Hexagonal NaIrS2 from first principles

This crystal was derived from CsIrS2 (P63/mmc; itself a constructed crystal) by replacing Cs by Na.

The geometry is from r2SCAN (VASP, 520 eV cutoff) under symmetry constraints. Single-point runs followed with the hybrid HSE06 (Quantum ESPRESSO).

Computing times, on virtual CPUs of a shared Intel Xeon server
Method | k-points | One run
r2SCAN (VASP) | 10×10×2 | not given
v2-sregTM (VASP) | 10×10×2 | not given
TPSS (VASP) | 10×10×2 | not given
HSE06 (Quantum ESPRESSO) | 5×5×1 | 12 min on 6 CPUs
DD-r2SCANH (VASP) | 5×5×1 | not given
One run is the wall time to compute the 8-atom cell from scratch, at fixed geometry with those k-points, plus any analysis of its bands, orbitals and charges, which differs between methods. One run of DD-r2SCANH (VASP) leaves out the run for its permittivity.

The HSE06 k-mesh misses a band edge, which was reached by a step of 0.17 eV along the r2SCAN bands. Spin-orbit coupling is left out of the gap, though the crystal holds Ir. The formation energy's elemental references include the S8 molecule. A mobility here is the drift mobility that phonons alone allow, with no impurities, defects or alloy disorder; a Hall mobility can be 0.6 to 2 times that. It is from the Boltzmann equation at the r2SCAN geometry, with bands fitted to a separate HSE06 run and spin–orbit coupling added. The phonons and couplings are PBEsol's, as the program for them takes no meta-GGA. The phonons are adjusted to match the speeds of sound and zone-centre vibrations of r2SCAN (VASP), and PBEsol's permittivity is lowered by a rule tuned to measured ones. In tests with r2SCAN the mobility was 0.7 to 1.2 times the highest measured one for the purest crystals (Si, Ge, GaAs and InP). Across 33 crystals this ratio was typically 1.3, as it was with PBEsol, and between 0.8 and 5 in four cases out of five. A change of under about 10% can be numerical.

data_NaIrS2
_symmetry_space_group_name_H-M 'P63/mmc'
_symmetry_Int_Tables_number 194
_cell_length_a 3.642
_cell_length_b 3.642
_cell_length_c 12.611
_cell_angle_alpha 90
_cell_angle_beta 90
_cell_angle_gamma 120
loop_
_atom_site_label
_atom_site_fract_x
_atom_site_fract_y
_atom_site_fract_z
S1 0.6667 0.3333 0.0926
Na1 0.3333 0.6667 0.25
Ir1 0 0 0

At 0 K, r2SCAN finds no imaginary vibration at the zone centre.

Property | Method and value
Band gap (eV) | r2SCAN gives 1.17, HSE06 gives 1.99
Formation energy (eV/atom) | r2SCAN gives −0.831
Volume per atom (Å³) | r2SCAN gives 18.11
Electron mobility at 300 K (mean over directions), in cm²/(V s) | r2SCAN gives 127

In r2SCAN the gap is indirect; the valence edge is mainly Ir d and S p; the conduction edge is mainly Ir d.